Relaxed crystal structures

Ba3GeO (Pm-3m), relaxed in r2SCAN+rVV10:
{"group": "Pm-3m", "cell": {"a": 5.343}, "sites": [["Ba", "3c", 0, 0.5, 0.5], ["O", "1b", 0.5, 0.5, 0.5], ["Ge", "1a", 0, 0, 0]]}

BaZrS3 (Pm-3m), relaxed in r2SCAN+rVV10:
{"group": "Pm-3m", "cell": {"a": 5.014}, "sites": [["S", "3c", 0, 0.5, 0.5], ["Zr", "1b", 0.5, 0.5, 0.5], ["Ba", "1a", 0, 0, 0]]}

BaTiS3 (Pm-3m), relaxed in r2SCAN+rVV10:
{"group": "Pm-3m", "cell": {"a": 4.801}, "sites": [["S", "3c", 0, 0.5, 0.5], ["Ti", "1b", 0.5, 0.5, 0.5], ["Ba", "1a", 0, 0, 0]]}

TiSnO3 (Pm-3m), relaxed in r2SCAN+rVV10:
{"group": "Pm-3m", "cell": {"a": 3.906}, "sites": [["O", "3c", 0, 0.5, 0.5], ["Ti", "1b", 0.5, 0.5, 0.5], ["Sn", "1a", 0, 0, 0]]}

InTaO3 (Pm-3m), relaxed in r2SCAN+rVV10:
{"group": "Pm-3m", "cell": {"a": 4.026}, "sites": [["O", "3c", 0, 0.5, 0.5], ["Ta", "1b", 0.5, 0.5, 0.5], ["In", "1a", 0, 0, 0]]}

AgNbO3 (Pm-3m), relaxed in r2SCAN+rVV10:
{"group": "Pm-3m", "cell": {"a": 3.951}, "sites": [["O", "3c", 0, 0.5, 0.5], ["Nb", "1b", 0.5, 0.5, 0.5], ["Ag", "1a", 0, 0, 0]]}

BaHfS3 (Pm-3m), relaxed in r2SCAN+rVV10:
{"group": "Pm-3m", "cell": {"a": 4.976}, "sites": [["S", "3c", 0, 0.5, 0.5], ["Hf", "1b", 0.5, 0.5, 0.5], ["Ba", "1a", 0, 0, 0]]}

RaZrSe3 (Pm-3m), relaxed in r2SCAN+rVV10:
{"group": "Pm-3m", "cell": {"a": 5.263}, "sites": [["Se", "3c", 0, 0.5, 0.5], ["Zr", "1b", 0.5, 0.5, 0.5], ["Ra", "1a", 0, 0, 0]]}

RaTiS3 (Pm-3m), relaxed in r2SCAN+rVV10:
{"group": "Pm-3m", "cell": {"a": 4.84}, "sites": [["S", "3c", 0, 0.5, 0.5], ["Ti", "1b", 0.5, 0.5, 0.5], ["Ra", "1a", 0, 0, 0]]}
